Relaxed structures: Fm-3m Pt(110) on Pnma LaRhO3(001)

4 cells of Pt(110) on 1 of LaRhO3(001), with [1-10] along [100]; the film is strained by +2.8% and +0.1% in the plane and −1.4% along its normal. The learned potential PET-MAD placed the film on the substrate, for up to three pairs of terminations. DFT then relaxed up to 6 Å on each side of the interface, with the rest of the substrate held and the rest of the film rigid, and the same atoms of each slab alone.

The interface (La16O48Pt36Rh16), relaxed in r2SCAN+rVV10:
116
Lattice="5.7208 0 0 0 7.8813 0 0 0 48" pbc="T T F"
O 0.982 4.111 7.209
O 0.984 7.739 7.207
O 2.727 1.978 7.724
La 0.284 1.984 8.025
La 5.539 5.925 8.009
Rh 2.677 0.033 8.224
Rh 2.677 3.927 8.227
O 3.069 5.92 8.425
O 4.553 0.377 9.177
O 4.543 3.576 9.181
O 1.75 0.349 9.939
O 1.717 3.548 9.915
O 0.168 5.913 10.303
La 3.262 1.971 10.777
Rh 5.713 0.002 10.854
Rh 5.709 3.942 10.855
La 2.562 5.909 10.901
O 5.594 1.973 11.419
O 3.999 4.339 11.948
O 4.007 7.477 11.952
O 1.146 4.331 12.547
O 1.146 7.491 12.547
O 2.73 1.97 13.088
La 5.374 5.911 13.542
Rh 2.86 0 13.625
Rh 2.86 3.941 13.625
La 0.347 1.97 13.708
O 2.991 5.911 14.162
O 4.575 0.39 14.702
O 4.575 3.55 14.702
O 1.715 0.39 15.304
O 1.715 3.55 15.304
O 0.131 5.911 15.845
La 3.208 1.97 16.299
Rh 0 0 16.382
Rh 0 3.941 16.382
La 2.513 5.911 16.464
O 5.59 1.97 16.919
O 4.006 4.331 17.459
O 4.006 7.491 17.459
O 1.146 4.331 18.061
O 1.146 7.491 18.061
O 2.73 1.97 18.602
Rh 2.86 0 19.139
Rh 2.86 3.941 19.139
La 5.374 5.911 19.056
La 0.347 1.97 19.221
O 2.991 5.911 19.675
O 4.575 0.39 20.216
O 4.575 3.55 20.216
O 1.715 0.39 20.818
O 1.715 3.55 20.818
O 0.131 5.911 21.358
La 3.208 1.97 21.812
Rh 0 0 21.895
Rh 0 3.941 21.895
La 2.513 5.911 21.978
O 5.59 1.97 22.432
O 4.006 4.331 22.973
O 4.006 7.491 22.973
O 1.175 4.319 23.552
O 1.175 7.504 23.552
O 2.754 1.971 24.136
Rh 2.905 0.001 24.644
Rh 2.905 3.94 24.645
La 5.417 5.911 24.577
La 0.351 1.971 24.791
O 2.987 5.911 25.171
O 4.655 0.246 25.6
O 4.656 3.695 25.6
O 1.814 0.346 26.372
O 1.814 3.595 26.372
O 0.219 5.912 26.949
O 5.486 1.971 27.44
Rh 0.062 3.947 27.429
Rh 0.062 7.876 27.429
La 3.122 1.971 27.498
La 2.546 5.911 27.46
O 4.015 4.189 28.198
O 4.015 7.634 28.198
Pt 0.988 0.001 29.926
Pt 0.988 3.938 29.926
Pt 3.873 0.001 30.14
Pt 3.874 3.938 30.14
Pt 2.401 1.969 31.245
Pt 5.321 1.969 31.316
Pt 2.388 5.91 31.257
Pt 5.331 5.91 31.296
Pt 1.012 0.002 32.67
Pt 1.012 3.936 32.67
Pt 3.859 3.947 32.711
Pt 3.859 7.872 32.711
Pt 2.434 1.969 34.054
Pt 5.304 1.969 34.076
Pt 2.43 5.909 34.062
Pt 5.305 5.909 34.072
Pt 1.009 3.939 35.45
Pt 3.87 3.939 35.45
Pt 1.009 7.88 35.45
Pt 3.87 7.88 35.45
Pt 2.442 1.97 36.791
Pt 5.302 1.97 36.791
Pt 2.442 5.91 36.791
Pt 5.302 5.91 36.791
Pt 1.013 0.001 38.146
Pt 3.874 0.001 38.146
Pt 1.013 3.941 38.146
Pt 3.874 3.941 38.146
Pt 2.447 1.97 39.644
Pt 5.307 1.97 39.644
Pt 2.447 5.911 39.644
Pt 5.307 5.911 39.644
Pt 1.02 0.001 40.783
Pt 3.88 0.001 40.783
Pt 1.02 3.941 40.783
Pt 3.88 3.941 40.783

The strained slab of Fm-3m Pt(110) alone (Pt36), relaxed in r2SCAN+rVV10:
36
Lattice="5.7208 0 0 0 7.8813 0 0 0 24" pbc="T T F"
Pt 1.032 3.936 6.688
Pt 3.893 3.936 6.688
Pt 1.032 7.877 6.688
Pt 3.893 7.877 6.688
Pt 2.461 1.966 7.812
Pt 5.321 1.966 7.813
Pt 2.461 5.906 7.812
Pt 5.321 5.906 7.813
Pt 1.026 3.934 9.316
Pt 3.886 3.934 9.316
Pt 1.026 7.875 9.316
Pt 3.886 7.875 9.316
Pt 2.455 1.964 10.629
Pt 5.315 1.964 10.629
Pt 2.455 5.904 10.628
Pt 5.315 5.904 10.629
Pt 1.024 3.934 12.007
Pt 3.885 3.934 12.007
Pt 1.024 7.874 12.007
Pt 3.885 7.874 12.007
Pt 2.457 1.964 13.348
Pt 5.317 1.964 13.348
Pt 2.457 5.905 13.348
Pt 5.317 5.905 13.348
Pt 1.028 3.936 14.704
Pt 3.889 3.936 14.704
Pt 1.028 7.877 14.704
Pt 3.889 7.877 14.704
Pt 2.462 1.965 16.201
Pt 5.323 1.965 16.201
Pt 2.462 5.906 16.201
Pt 5.323 5.906 16.201
Pt 1.035 3.936 17.34
Pt 3.896 3.936 17.34
Pt 1.035 7.877 17.34
Pt 3.896 7.877 17.34
